Relaxed structures: In0.5625Ga0.4375As/In0.5625Al0.1875Ga0.25As on InP(001)

Each layer is strained to the substrate's lattice, and an alloy is one quasirandom cell.

A superlattice of the two layers (Al4As48Ga16In28), relaxed in r2SCAN:
96
Lattice="8.3226 0 0 0 8.3226 0 0 0 35.4334" pbc="T T T"
In 8.288 0.011 0.818
Ga 4.197 4.159 0.824
In 8.299 4.152 0.8
In 4.191 0.014 0.87
As 2.173 4.214 2.22
As 6.161 4.155 2.317
As 2.065 8.252 2.376
As 6.253 0.013 2.474
Ga 2.095 6.179 3.695
Ga 6.231 6.191 3.733
In 2.092 2.128 3.798
Ga 6.23 2.139 3.766
As 0.006 6.135 5.07
As 4.157 6.15 5.089
As 4.278 2.175 5.235
As 8.206 2.184 5.215
Ga 4.198 4.208 6.601
Ga 8.286 4.206 6.597
In 4.197 8.279 6.618
In 8.279 8.278 6.617
As 2.08 4.171 7.903
As 6.243 4.274 8.024
As 2.087 0.009 8.115
As 6.227 8.217 8.235
In 6.229 2.144 9.59
In 2.102 2.155 9.582
In 2.1 6.184 9.576
Ga 6.232 6.182 9.582
As 8.22 6.219 10.996
As 0.008 2.085 11.126
As 4.272 6.122 11.065
As 4.163 2.204 11.196
Ga 4.208 4.21 12.613
In 8.292 4.199 12.625
In 4.197 8.281 12.565
In 8.279 8.268 12.62
As 2.188 4.287 14.017
As 6.148 4.171 14.132
As 2.103 8.187 14.112
As 6.209 8.318 14.227
In 2.118 2.105 15.468
Ga 6.198 2.113 15.524
Ga 2.129 6.203 15.549
Ga 6.207 6.213 15.541
As 8.316 6.217 16.845
As 8.234 2.101 16.87
As 4.242 2.162 16.996
As 4.182 6.159 16.974
In 8.285 -0.001 18.413
Ga 4.198 4.156 18.421
In 4.192 0.002 18.473
In 8.293 4.158 18.454
As 2.197 4.154 19.841
As 6.128 4.076 19.942
As 2.061 8.321 19.963
As 6.256 0.094 20.065
Al 6.206 2.122 21.447
In 2.118 2.116 21.479
In 2.125 6.198 21.471
In 6.207 6.208 21.456
As 8.207 2.197 22.877
As 4.282 2.078 22.993
As 8.311 6.138 22.969
As 4.182 6.247 23.085
Al 4.209 0.016 24.393
In 8.257 0.025 24.378
Ga 4.209 4.147 24.38
Ga 8.266 4.149 24.37
As 2.073 4.145 25.632
As 2.179 0.01 25.734
As 6.239 4.155 25.827
As 6.123 8.321 25.934
In 2.113 2.114 27.249
Al 6.212 2.107 27.246
In 2.11 6.203 27.245
Ga 6.208 6.202 27.252
As 8.22 2.072 28.628
As 4.266 2.197 28.732
As 8.213 6.249 28.66
As 4.268 6.13 28.764
In 4.215 0.02 30.19
In 8.253 0.018 30.236
Ga 4.222 4.143 30.222
In 8.268 4.143 30.202
As 2.179 4.158 31.586
As 2.096 8.321 31.696
As 6.149 4.056 31.751
As 6.206 0.113 31.865
In 2.125 2.113 33.222
In 2.136 6.205 33.215
In 6.204 6.213 33.232
Al 6.199 2.117 33.274
As 8.235 2.089 34.643
As 0.006 6.239 34.707
As 4.249 2.174 34.787
As 4.174 6.159 34.852
